Relaxed structures from a DFT study of these cases:
- bis(cyclopentadienyl)ruthenium adsorbed on amorphous WO3 with 4.1 OH per nm² (a model of tungsten's native oxide)
- the reaction O-H* + RuCp2 → O-Ru(C5H5)* + CpH (RuCp2 = bis(cyclopentadienyl)ruthenium) on amorphous WO3 with 4.1 OH per nm² (a model of tungsten's native oxide)
- the reaction RuCp2 → C10H9Ru* + H* (by C-H scission; RuCp2 = bis(cyclopentadienyl)ruthenium) on amorphous WO3 with 4.1 OH per nm² (a model of tungsten's native oxide)
- the reaction RuCp2 → Ru(C5H5)* + C5H5* (RuCp2 = bis(cyclopentadienyl)ruthenium) on amorphous WO3 with 4.1 OH per nm² (a model of tungsten's native oxide)

They can include metastable forms and reference structures, such as a clean host or a free molecule. Learned potentials proposed many of the starting structures, and made any amorphous part.

A slab (C10H16O75RuW24), relaxed in r2SCAN+rVV10 with the first 41 atoms held:
126
Lattice="13 0 0 -6.5 11.2583 0 0 0 32.5" pbc="T T F"
O 9.265 6.312 6
O 4.03 7.802 6.834
O 5.082 1.396 6.901
O 6.802 7.093 6.996
W 8.525 6.497 7.505
O 9.619 2.319 7.848
W 5.19 7.299 7.954
O -4.59 11.031 8.09
O 8.461 4.839 8.161
O -3.351 7.589 8.39
W 5.209 1.922 8.495
O -0.436 8.037 8.542
O 4.078 3.421 8.591
O 6.772 2.964 8.651
O 0 2.267 8.779
O 4.562 5.848 8.786
O 1.914 5.646 9.039
W 8.707 3.062 9.056
O 5.324 8.605 9.173
O 6.236 0.538 9.312
O -2.498 9.728 9.434
O 3.776 1.086 9.534
O 7.17 6.813 9.628
W -1.751 8.041 9.59
W 3.144 4.679 9.686
W -3.952 10.958 9.659
O -5.116 9.355 10.006
O -2.032 6.262 10.066
O 8.383 1.628 10.191
O 9.856 3.882 10.182
O 2.038 3.284 10.321
W 0.402 2.379 10.408
O 1.269 0.734 10.642
W 6.707 8.163 10.662
O -0.513 4.042 10.75
W 7.045 0.512 11.014
O 11.819 1.503 11.228
O 2.555 7.682 11.188
O 1.342 10.29 11.179
O 3.686 5.254 11.292
O -0.996 8.367 11.286
O 5.674 9.831 11.31
W -1.932 4.942 11.443
O 5.256 7.304 11.64
O 5.39 0.155 11.761
O -3.488 10.374 11.775
O 9.232 5.724 11.973
O 7.732 7.867 12.194
W 5.112 11.235 12.212
O -0.993 6.106 12.423
W 3.573 7.047 12.38
O 7.256 1.671 12.524
O 3.241 1.664 12.594
O 3.452 10.992 12.715
O 0.565 2.705 12.837
O 10.636 3.745 12.782
W 3.879 0.132 12.946
W -0.7 8.186 13.167
W 8.784 6.779 13.346
O -2.703 7.703 13.317
O 1.021 8.81 13.291
O 2.305 6.079 13.527
O 3.586 8.473 13.566
O -1.376 9.683 13.744
O 6.109 11.219 13.657
O 7.232 5.895 14.028
O 4.607 5.856 14.083
O 5.288 0.943 14.231
W 6.786 1.898 14.334
O 8.66 2.864 14.444
O 6.098 3.498 14.362
O 2.56 3.573 14.408
W 2.371 9.804 14.396
O 7.937 0.058 14.464
W 0.719 3.187 14.505
O 9.684 5.448 14.53
O -3.724 10.916 14.512
O 11.03 1.844 14.73
W 10.199 3.681 14.696
O -0.785 4.212 14.733
H -0.646 6.178 14.657
O -0.473 7.138 14.71
O -4.709 8.166 14.864
W 3.022 5.301 15.105
O 3.959 10.505 15.31
W 6.06 5.519 15.416
O 0.5 1.729 15.502
W -4.629 9.783 15.611
W 11.792 0.464 15.68
O 1.803 9.025 15.824
O 1.304 4.638 15.996
O 4.399 4.673 16.14
H 2.215 7.586 16.133
O 6.715 10.418 16.075
O 7.044 1.826 16.242
H -2.271 6.471 16.231
O 2.742 6.738 16.196
O 6.04 7.002 16.238
O 10.245 3.747 16.536
H 0.688 5.199 16.499
H 7.572 1.124 16.636
H 7.199 3.587 16.638
O 7.116 4.565 16.617
O -3.731 9.631 17.042
H -2.234 4.287 17.197
O 11.424 0.917 17.275
C -2.165 6.755 17.264
H -0.252 7.912 17.271
H -0.139 3.125 17.596
C -1.104 7.531 17.814
H 8.954 5.954 18.175
C -3.121 6.5 18.294
C -0.241 3.656 18.529
H 1.651 4.855 18.67
Ru -1.205 5.611 18.894
C 0.711 4.552 19.105
C -1.405 7.76 19.188
H 10.826 2.853 19.308
C -1.318 3.492 19.454
C -2.65 7.127 19.484
H -0.796 8.314 19.886
C 0.223 4.937 20.388
H -3.146 7.123 20.442
C -1.029 4.283 20.604
H 0.712 5.612 21.074
H -1.648 4.375 21.483

A slab (C10H16O75RuW24), relaxed in r2SCAN+rVV10 with the first 41 atoms held:
126
Lattice="13 0 0 -6.5 11.2583 0 0 0 32.5" pbc="T T F"
O 9.265 6.312 6
O 4.03 7.802 6.834
O 5.082 1.396 6.901
O 6.802 7.093 6.996
W 8.525 6.497 7.505
O 9.619 2.319 7.848
W 5.19 7.299 7.954
O -4.59 11.031 8.09
O 8.461 4.839 8.161
O -3.351 7.589 8.39
W 5.209 1.922 8.495
O -0.436 8.037 8.542
O 4.078 3.421 8.591
O 6.772 2.964 8.651
O 0 2.267 8.779
O 4.562 5.848 8.786
O 1.914 5.646 9.039
W 8.707 3.062 9.056
O 5.324 8.605 9.173
O 6.236 0.538 9.312
O -2.498 9.728 9.434
O 3.776 1.086 9.534
O 7.17 6.813 9.628
W -1.751 8.041 9.59
W 3.144 4.679 9.686
W -3.952 10.958 9.659
O -5.116 9.355 10.006
O -2.032 6.262 10.066
O 8.383 1.628 10.191
O 9.856 3.882 10.182
O 2.038 3.284 10.321
W 0.402 2.379 10.408
O 1.269 0.734 10.642
W 6.707 8.163 10.662
O -0.513 4.042 10.75
W 7.045 0.512 11.014
O 11.819 1.503 11.228
O 2.555 7.682 11.188
O 1.342 10.29 11.179
O 3.686 5.254 11.292
O -0.996 8.367 11.286
O 5.684 9.833 11.323
W -1.931 4.935 11.453
O 5.28 7.288 11.636
O 5.372 0.184 11.743
O -3.503 10.408 11.784
O 9.242 5.736 12.031
O 7.753 7.887 12.194
W 5.124 11.237 12.228
O -1.005 6.11 12.442
W 3.583 7.037 12.362
O 7.256 1.644 12.518
O 3.256 1.703 12.632
O 3.47 10.966 12.731
O 10.629 3.741 12.777
W 3.887 0.157 12.949
O 0.643 2.831 12.862
W -0.712 8.164 13.174
O 1.003 8.676 13.34
W 8.743 6.809 13.363
O -2.711 7.688 13.433
O 2.381 6.009 13.475
O 3.601 8.453 13.557
O -1.376 9.699 13.661
O 6.125 11.218 13.673
O 7.256 5.877 14.048
O 4.659 5.85 14.108
O 5.312 0.928 14.246
W 6.8 1.913 14.336
O 8.625 2.899 14.333
O 6.08 3.499 14.326
W 2.421 9.778 14.426
W 0.721 3.258 14.543
O -3.72 10.929 14.523
O 1.426 11.243 14.453
O 9.69 5.461 14.65
O 10.946 1.772 14.67
O 2.602 3.498 14.736
W 10.154 3.713 14.706
O -0.905 4.078 14.782
O -0.568 7.168 14.833
O 8.187 8.222 14.826
H -1.384 6.682 15.033
W 3.101 5.306 15.109
O 3.971 10.464 15.345
H 0.491 5.814 15.365
O 0.428 1.785 15.505
O 1.11 5.061 15.521
W 6.104 5.473 15.475
W -4.665 9.817 15.605
W 11.761 0.509 15.671
O 1.844 8.939 15.812
O 6.711 10.492 16.124
O 7.102 1.868 16.212
O 4.461 4.66 16.184
O 2.896 6.721 16.244
H 2.327 7.545 16.198
O 6.101 6.958 16.293
H -0.269 10.209 16.513
H 7.271 3.524 16.647
O 10.152 3.506 16.551
O 7.189 4.508 16.614
H 7.177 1.071 16.775
O -3.748 9.586 17.017
H 10.507 2.762 17.076
O 11.329 1.056 17.235
H -0.115 6.89 17.505
C -0.087 10.566 17.517
H 2.167 10.593 17.679
C 1.204 10.768 18.133
H -2.153 10.849 18.323
C -0.026 7.169 18.544
C -1.088 10.908 18.481
H 2.19 7.207 18.869
H -2.16 7.416 19.178
Ru 0.108 9.237 19.198
C 1.195 7.347 19.264
C -1.111 7.453 19.429
C 0.98 11.222 19.471
C 6.071 0.045 19.683
H 8.248 0.204 20.19
H 5.586 0.354 20.596
C 0.865 7.742 20.596
C -0.559 7.808 20.699
H 1.568 7.952 21.387
H -1.12 8.075 21.581

A slab (C10H16O75RuW24), relaxed in r2SCAN+rVV10 with the first 41 atoms held:
126
Lattice="13 0 0 -6.5 11.2583 0 0 0 32.5" pbc="T T F"
O 9.265 6.312 6
O 4.03 7.802 6.834
O 5.082 1.396 6.901
O 6.802 7.093 6.996
W 8.525 6.497 7.505
O 9.619 2.319 7.848
W 5.19 7.299 7.954
O -4.59 11.031 8.09
O 8.461 4.839 8.161
O -3.351 7.589 8.39
W 5.209 1.922 8.495
O -0.436 8.037 8.542
O 4.078 3.421 8.591
O 6.772 2.964 8.651
O 0 2.267 8.779
O 4.562 5.848 8.786
O 1.914 5.646 9.039
W 8.707 3.062 9.056
O 5.324 8.605 9.173
O 6.236 0.538 9.312
O -2.498 9.728 9.434
O 3.776 1.086 9.534
O 7.17 6.813 9.628
W -1.751 8.041 9.59
W 3.144 4.679 9.686
W -3.952 10.958 9.659
O -5.116 9.355 10.006
O -2.032 6.262 10.066
O 8.383 1.628 10.191
O 9.856 3.882 10.182
O 2.038 3.284 10.321
W 0.402 2.379 10.408
O 1.269 0.734 10.642
W 6.707 8.163 10.662
O -0.513 4.042 10.75
W 7.045 0.512 11.014
O 11.819 1.503 11.228
O 2.555 7.682 11.188
O 1.342 10.29 11.179
O 3.686 5.254 11.292
O -0.996 8.367 11.286
O 5.689 9.834 11.317
W -1.929 4.936 11.448
O 5.276 7.295 11.644
O 5.376 0.174 11.741
O -3.503 10.402 11.775
O 9.242 5.73 12.038
O 7.75 7.881 12.2
W 5.132 11.236 12.226
O -1.003 6.11 12.442
W 3.579 7.031 12.361
O 7.236 1.668 12.513
O 3.258 1.704 12.613
O 3.479 10.957 12.719
O 10.634 3.736 12.775
W 3.882 0.157 12.938
O 0.644 2.838 12.869
W -0.721 8.156 13.177
W 8.738 6.801 13.37
O -2.711 7.673 13.442
O 0.996 8.676 13.358
O 2.385 5.998 13.477
O 3.581 8.44 13.574
O -1.392 9.689 13.658
O 6.139 11.206 13.671
O 4.667 5.836 14.118
O 7.254 5.863 14.059
O 5.304 0.914 14.236
W 6.8 1.884 14.332
O 8.622 2.884 14.324
O 7.939 0.001 14.425
O 6.078 3.468 14.404
W 2.41 9.772 14.431
W 0.722 3.26 14.55
O -3.74 10.936 14.499
O 10.957 1.761 14.639
O 2.605 3.505 14.739
W 10.153 3.7 14.688
O 9.683 5.447 14.66
O -0.903 4.077 14.791
O -0.563 7.17 14.839
O 8.198 8.21 14.842
W 3.101 5.311 15.117
H -1.379 6.706 15.084
O 3.974 10.463 15.329
H 0.491 5.809 15.411
O 0.435 1.781 15.502
W 6.106 5.463 15.493
O 1.115 5.058 15.551
W -4.673 9.824 15.591
W 11.762 0.502 15.655
O 1.831 9.003 15.853
O 6.7 10.483 16.122
O 7.12 1.779 16.225
O 4.454 4.679 16.213
O 2.898 6.756 16.214
H 2.327 7.575 16.207
O 6.123 6.948 16.31
O 10.147 3.463 16.533
H 7.542 1.009 16.622
O 7.202 4.5 16.631
H 7.314 3.525 16.659
H -0.992 8.823 16.779
H 10.52 2.711 17.036
O -3.748 9.64 17.002
O 11.324 1.069 17.212
H -3.545 6.171 17.243
H 0.695 6.968 17.789
C -0.721 8.709 17.817
C -3.364 6.241 18.305
C 0.175 7.731 18.348
H -1.908 4.582 18.677
H -1.895 10.323 18.823
H 8.348 7.96 18.929
C -1.189 9.512 18.901
C -2.505 5.39 19.067
C -3.962 7.177 19.201
Ru -1.794 7.443 19.236
C 0.264 7.932 19.76
C -0.58 9.033 20.101
C -2.574 5.8 20.434
H 0.863 7.353 20.446
C -3.476 6.905 20.516
H -0.731 9.432 21.092
H -2.039 5.354 21.258
H -3.742 7.441 21.414

A slab (C10H16O75RuW24), relaxed in r2SCAN+rVV10 with the first 41 atoms held:
126
Lattice="13 0 0 -6.5 11.2583 0 0 0 32.5" pbc="T T F"
O 9.265 6.312 6
O 4.03 7.802 6.834
O 5.082 1.396 6.901
O 6.802 7.093 6.996
W 8.525 6.497 7.505
O 9.619 2.319 7.848
W 5.19 7.299 7.954
O -4.59 11.031 8.09
O 8.461 4.839 8.161
O -3.351 7.589 8.39
W 5.209 1.922 8.495
O -0.436 8.037 8.542
O 4.078 3.421 8.591
O 6.772 2.964 8.651
O 0 2.267 8.779
O 4.562 5.848 8.786
O 1.914 5.646 9.039
W 8.707 3.062 9.056
O 5.324 8.605 9.173
O 6.236 0.538 9.312
O -2.498 9.728 9.434
O 3.776 1.086 9.534
O 7.17 6.813 9.628
W -1.751 8.041 9.59
W 3.144 4.679 9.686
W -3.952 10.958 9.659
O -5.116 9.355 10.006
O -2.032 6.262 10.066
O 8.383 1.628 10.191
O 9.856 3.882 10.182
O 2.038 3.284 10.321
W 0.402 2.379 10.408
O 1.269 0.734 10.642
W 6.707 8.163 10.662
O -0.513 4.042 10.75
W 7.045 0.512 11.014
O 11.819 1.503 11.228
O 2.555 7.682 11.188
O 1.342 10.29 11.179
O 3.686 5.254 11.292
O -0.996 8.367 11.286
O 5.682 9.833 11.317
W -1.932 4.936 11.451
O 5.277 7.295 11.642
O 5.368 0.19 11.743
O -3.504 10.397 11.787
O 9.248 5.73 12.023
O 7.757 7.874 12.184
W 5.127 11.236 12.226
O -1.002 6.108 12.441
W 3.58 7.043 12.368
O 7.261 1.647 12.514
O 3.231 1.679 12.661
O 3.478 10.964 12.734
O 0.651 2.849 12.841
O 10.63 3.739 12.777
W 3.885 0.139 12.959
W -0.706 8.152 13.176
W 8.746 6.799 13.361
O -2.711 7.682 13.439
O 1.007 8.66 13.365
O 2.381 6.008 13.474
O 3.589 8.453 13.576
O -1.365 9.692 13.65
O 6.142 11.209 13.665
O 7.262 5.851 14.038
O 4.663 5.855 14.109
O 5.311 0.929 14.238
W 6.8 1.913 14.333
O 6.075 3.499 14.313
O 8.629 2.888 14.352
O 1.421 11.236 14.436
W 0.736 3.264 14.523
W 2.418 9.778 14.462
O 10.966 1.771 14.641
O 9.693 5.451 14.646
O -3.677 10.885 14.558
O 2.616 3.51 14.716
W 10.164 3.704 14.701
O -0.891 4.074 14.78
O -0.571 7.167 14.843
O 8.157 8.194 14.793
H -1.389 6.688 15.05
W 3.106 5.314 15.11
H 0.497 5.806 15.405
O 3.964 10.488 15.371
O 0.471 1.774 15.461
O 1.122 5.055 15.54
W 6.112 5.458 15.467
W 11.793 0.513 15.642
W -4.679 9.774 15.6
O 1.822 8.978 15.863
H -0.628 10.408 15.975
O 6.703 10.47 16.102
O 7.078 1.841 16.202
O 4.46 4.662 16.188
O 2.902 6.744 16.229
H 2.322 7.558 16.205
O 6.128 6.939 16.291
O 10.179 3.494 16.548
H 7.246 3.488 16.617
O 7.183 4.476 16.61
H 7.047 1.083 16.848
O -3.839 9.474 17.038
C -0.951 10.371 17.003
H 10.6 2.782 17.069
O 11.445 1.114 17.207
H 9.141 0.563 17.313
H 4.627 1.133 17.327
H -0.38 8.304 17.617
C 4.884 0.16 17.72
C -0.837 9.247 17.871
C 8.762 0.378 18.303
H 2.802 9.493 18.641
Ru 0.256 10.921 18.741
H 7.907 2.366 18.905
C 2.356 10.403 19.012
C -1.91 10.936 19.029
C 8.107 1.333 19.146
C -1.43 9.596 19.121
H 4.086 0.226 19.809
H -1.5 8.957 19.988
C 1.751 10.591 20.291
C 7.789 0.682 20.374
H 1.652 9.84 21.06
H 7.289 1.131 21.218

A slab (C10H16O75RuW24), relaxed in r2SCAN+rVV10 with the first 41 atoms held:
126
Lattice="13 0 0 -6.5 11.2583 0 0 0 32.5" pbc="T T F"
O 9.265 6.312 6
O 4.03 7.802 6.834
O 5.082 1.396 6.901
O 6.802 7.093 6.996
W 8.525 6.497 7.505
O 9.619 2.319 7.848
W 5.19 7.299 7.954
O -4.59 11.031 8.09
O 8.461 4.839 8.161
O -3.351 7.589 8.39
W 5.209 1.922 8.495
O -0.436 8.037 8.542
O 4.078 3.421 8.591
O 6.772 2.964 8.651
O 0 2.267 8.779
O 4.562 5.848 8.786
O 1.914 5.646 9.039
W 8.707 3.062 9.056
O 5.324 8.605 9.173
O 6.236 0.538 9.312
O -2.498 9.728 9.434
O 3.776 1.086 9.534
O 7.17 6.813 9.628
W -1.751 8.041 9.59
W 3.144 4.679 9.686
W -3.952 10.958 9.659
O -5.116 9.355 10.006
O -2.032 6.262 10.066
O 8.383 1.628 10.191
O 9.856 3.882 10.182
O 2.038 3.284 10.321
W 0.402 2.379 10.408
O 1.269 0.734 10.642
W 6.707 8.163 10.662
O -0.513 4.042 10.75
W 7.045 0.512 11.014
O 11.819 1.503 11.228
O 2.555 7.682 11.188
O 1.342 10.29 11.179
O 3.686 5.254 11.292
O -0.996 8.367 11.286
O 5.686 9.833 11.322
W -1.932 4.934 11.452
O 5.278 7.289 11.636
O 5.375 0.182 11.748
O -3.502 10.406 11.788
O 9.24 5.732 12.028
O 7.75 7.884 12.194
W 5.126 11.238 12.226
O -1.006 6.11 12.44
W 3.582 7.035 12.363
O 7.255 1.65 12.516
O 3.26 1.696 12.642
O 3.473 10.965 12.728
O 10.63 3.74 12.777
O 0.646 2.828 12.858
W 3.89 0.149 12.955
W -0.71 8.162 13.174
O 1.005 8.675 13.338
W 8.745 6.807 13.36
O -2.714 7.692 13.422
O 2.381 6.009 13.48
O 3.602 8.452 13.558
O -1.371 9.697 13.669
O 6.128 11.219 13.672
O 4.663 5.85 14.11
O 7.263 5.868 14.051
O 5.32 0.927 14.255
W 6.805 1.913 14.336
O 8.627 2.908 14.337
O 6.081 3.498 14.332
W 2.421 9.778 14.422
O 1.428 11.243 14.439
W 0.725 3.257 14.539
O -3.711 10.921 14.534
O 9.703 5.468 14.648
O 10.95 1.777 14.666
O 2.606 3.5 14.722
W 10.16 3.716 14.705
O -0.896 4.086 14.773
O -0.573 7.156 14.822
O 8.182 8.217 14.819
H -1.366 6.618 14.979
W 3.105 5.306 15.111
O 3.969 10.469 15.342
H 0.5 5.799 15.425
O 0.433 1.785 15.499
W 6.108 5.47 15.476
O 1.121 5.045 15.552
W -4.672 9.809 15.604
W 11.76 0.51 15.668
O 1.84 8.947 15.811
O 6.706 10.49 16.119
O 7.125 1.854 16.212
O 4.462 4.659 16.188
O 2.898 6.727 16.239
H 2.333 7.554 16.187
O 6.108 6.955 16.292
H -0.392 10.322 16.432
O 10.165 3.512 16.549
O 7.189 4.503 16.619
H 7.274 3.521 16.655
H 7.119 1.05 16.766
O -3.769 9.565 17.022
H 10.518 2.772 17.079
O 11.337 1.062 17.231
H -1.747 7.233 17.345
C -0.247 10.608 17.465
H 1.945 10.219 17.823
H 0.811 6.75 18.098
H -2.3 11.232 18.108
C 0.99 10.542 18.205
C -1.342 7.335 18.34
C -1.262 11.085 18.358
C 0.01 7.092 18.736
Ru -0.473 9.19 19.068
C -2.069 7.77 19.488
H -3.112 8.046 19.503
C 0.722 10.965 19.542
C 5.837 0.039 19.635
C 0.117 7.379 20.132
H 1.445 11.023 20.34
H 5.328 0.39 20.52
C -1.168 7.798 20.596
H 1.011 7.29 20.728
H -1.415 8.084 21.606

A slab (C5H10O75RuW24), relaxed in r2SCAN+rVV10 with the first 41 atoms held:
115
Lattice="13 0 0 -6.5 11.2583 0 0 0 32.5" pbc="T T F"
O 9.265 6.312 6
O 4.03 7.802 6.834
O 5.083 1.396 6.901
O 6.802 7.093 6.996
W 8.525 6.497 7.505
O 9.619 2.319 7.848
W 5.19 7.299 7.954
O -4.59 11.031 8.09
O 8.461 4.839 8.161
O -3.351 7.589 8.39
W 5.209 1.922 8.495
O -0.436 8.037 8.541
O 4.078 3.421 8.591
O 6.772 2.964 8.651
O 0 2.267 8.779
O 4.562 5.848 8.786
O 1.914 5.646 9.039
W 8.707 3.062 9.056
O 5.324 8.605 9.173
O 6.236 0.538 9.312
O -2.498 9.727 9.434
O 3.776 1.086 9.534
O 7.17 6.813 9.628
W -1.751 8.041 9.59
W 3.143 4.679 9.686
W -3.952 10.958 9.659
O -5.116 9.355 10.006
O -2.032 6.262 10.066
O 8.383 1.628 10.191
O 9.856 3.882 10.182
O 2.038 3.284 10.321
W 0.402 2.379 10.408
O 1.269 0.734 10.642
W 6.707 8.163 10.662
O -0.513 4.042 10.75
W 7.045 0.512 11.014
O 11.819 1.503 11.228
O 2.555 7.682 11.188
O 1.342 10.29 11.179
O 3.686 5.254 11.291
O -0.996 8.367 11.286
O 5.687 9.842 11.308
W -1.931 4.934 11.454
O 5.279 7.301 11.642
O 5.36 0.169 11.726
O -3.517 10.402 11.768
O 9.233 5.711 12.048
O 7.764 7.913 12.194
W 5.131 11.233 12.232
O -1 6.114 12.431
W 3.578 7.033 12.369
O 7.236 1.638 12.508
O 3.247 1.716 12.585
O 3.483 10.948 12.719
O 10.666 3.777 12.819
W 3.877 0.172 12.915
O 0.601 2.902 12.925
W -0.746 8.155 13.172
W 8.719 6.802 13.356
O -2.717 7.673 13.42
O 0.98 8.644 13.375
O 2.372 5.985 13.466
O 3.571 8.436 13.579
O -1.399 9.693 13.659
O 6.144 11.173 13.679
O 7.207 5.932 13.996
O 4.65 5.847 14.082
O 5.266 0.909 14.251
W 6.759 1.885 14.345
O 8.6 2.889 14.266
O 6.061 3.477 14.319
O 1.396 11.203 14.401
W 2.367 9.737 14.452
O -3.771 10.962 14.466
O 10.961 1.716 14.597
W 0.721 3.255 14.614
W 10.141 3.612 14.712
O 9.665 5.467 14.704
O 2.605 3.485 14.798
O -0.602 7.111 14.816
H -1.375 6.53 14.911
O 8.243 8.218 14.876
O -0.947 3.992 14.985
W 3.143 5.303 15.088
H 0.508 5.856 15.288
O 3.947 10.447 15.346
O 0.454 1.736 15.507
O 1.115 5.1 15.492
W 6.169 5.42 15.512
W 11.754 0.455 15.637
W -4.676 9.854 15.574
O 1.805 8.952 15.875
O 6.672 10.435 16.116
O 7.155 1.753 16.172
O 4.526 4.642 16.181
O 2.95 6.713 16.233
H 2.373 7.528 16.209
O 6.124 6.918 16.325
O 7.487 4.576 16.382
H 7.435 2.594 16.58
O 9.82 3.075 16.586
H -2.401 7.778 16.651
Ru 9.494 5.104 16.822
O -3.747 9.73 16.994
H 10.447 2.512 17.092
O 11.371 1.048 17.204
H -0.71 5.823 17.409
C -2.621 7.005 17.371
C -1.727 5.956 17.745
C -3.866 6.833 18.039
H 8.265 7.465 17.955
C -2.43 5.133 18.675
C 9.253 5.65 18.862
H -2.052 4.217 19.108
H 8.488 5.238 19.501

A slab (C10H16O75RuW24), relaxed in r2SCAN+rVV10 with the first 41 atoms held:
126
Lattice="13 0 0 -6.5 11.2583 0 0 0 32.5" pbc="T T F"
O 9.265 6.312 6
O 4.03 7.802 6.834
O 5.082 1.396 6.901
O 6.802 7.093 6.996
W 8.525 6.497 7.505
O 9.619 2.319 7.848
W 5.19 7.299 7.954
O -4.59 11.031 8.09
O 8.461 4.839 8.161
O -3.351 7.589 8.39
W 5.209 1.922 8.495
O -0.436 8.037 8.542
O 4.078 3.421 8.591
O 6.772 2.964 8.651
O 0 2.267 8.779
O 4.562 5.848 8.786
O 1.914 5.646 9.039
W 8.707 3.062 9.056
O 5.324 8.605 9.173
O 6.236 0.538 9.312
O -2.498 9.728 9.434
O 3.776 1.086 9.534
O 7.17 6.813 9.628
W -1.751 8.041 9.59
W 3.144 4.679 9.686
W -3.952 10.958 9.659
O -5.116 9.355 10.006
O -2.032 6.262 10.066
O 8.383 1.628 10.191
O 9.856 3.882 10.182
O 2.038 3.284 10.321
W 0.402 2.379 10.408
O 1.269 0.734 10.642
W 6.707 8.163 10.662
O -0.513 4.042 10.75
W 7.045 0.512 11.014
O 11.819 1.503 11.228
O 2.555 7.682 11.188
O 1.342 10.29 11.179
O 3.686 5.254 11.292
O -0.996 8.367 11.286
O 5.681 9.823 11.317
W -1.943 4.944 11.465
O 5.286 7.28 11.633
O 5.376 0.206 11.754
O -3.482 10.376 11.762
O 9.292 5.776 12.067
O 7.759 7.905 12.201
W 5.115 11.233 12.21
O -0.974 6.099 12.437
W 3.587 7.039 12.361
O 7.293 1.655 12.51
O 3.207 1.625 12.72
O 3.463 10.969 12.716
O 0.649 2.83 12.846
O 10.61 3.74 12.801
W 3.884 0.086 12.971
W -0.685 8.156 13.166
O 1.042 8.66 13.349
W 8.765 6.889 13.4
O -2.647 7.711 13.39
O 2.386 6.009 13.478
O 3.623 8.453 13.554
O -1.303 9.711 13.66
O 6.112 11.242 13.656
O 7.289 5.899 14.048
O 4.668 5.86 14.101
O 5.337 0.942 14.227
O 6.076 3.522 14.243
W 6.809 1.942 14.309
O 8.616 2.903 14.444
W 2.42 9.767 14.425
O 1.441 11.236 14.448
W 0.739 3.244 14.528
O -3.698 10.757 14.509
O 10.932 1.778 14.699
O 2.616 3.494 14.708
W 10.167 3.742 14.726
O 9.719 5.485 14.672
O -0.886 4.068 14.774
O -0.554 7.163 14.831
O -4.657 8.23 14.835
H -1.356 6.64 14.994
W 3.111 5.303 15.103
O 3.993 10.456 15.326
W 6.12 5.484 15.444
H 0.511 5.786 15.425
O 0.452 1.76 15.473
O 1.131 5.032 15.549
W 11.774 0.501 15.631
O 1.866 8.953 15.839
W -4.587 9.812 15.803
H 4.021 1.426 15.891
O 6.745 10.408 16.045
O 6.988 1.846 16.231
O 4.474 4.642 16.162
O 2.912 6.718 16.235
H 2.36 7.555 16.197
O 6.113 6.958 16.28
H 7.191 3.493 16.617
O 10.231 3.546 16.579
O 7.164 4.483 16.596
H 6.385 1.268 16.739
C 3.643 1.142 16.858
H -0.819 8.641 17.009
H 0.809 10.759 17.029
C 2.811 -0.001 17.128
H 10.598 2.792 17.075
O 11.432 1.005 17.231
O -4.116 8.709 17.253
C -0.661 9.301 17.849
H -3.493 9.101 17.894
C 0.192 10.442 17.853
C 3.847 1.871 18.067
H 4.427 2.777 18.166
Ru -1.869 11.082 18.314
C 2.501 0.061 18.543
C 3.135 1.206 19.107
H -4.643 10.637 19.078
C -1.227 9.173 19.155
C 0.15 11.027 19.154
H 7.198 0.642 19.473
H -1.889 8.388 19.489
C -0.727 10.243 19.962
H 3.084 1.514 20.14
H -0.965 10.42 20.999
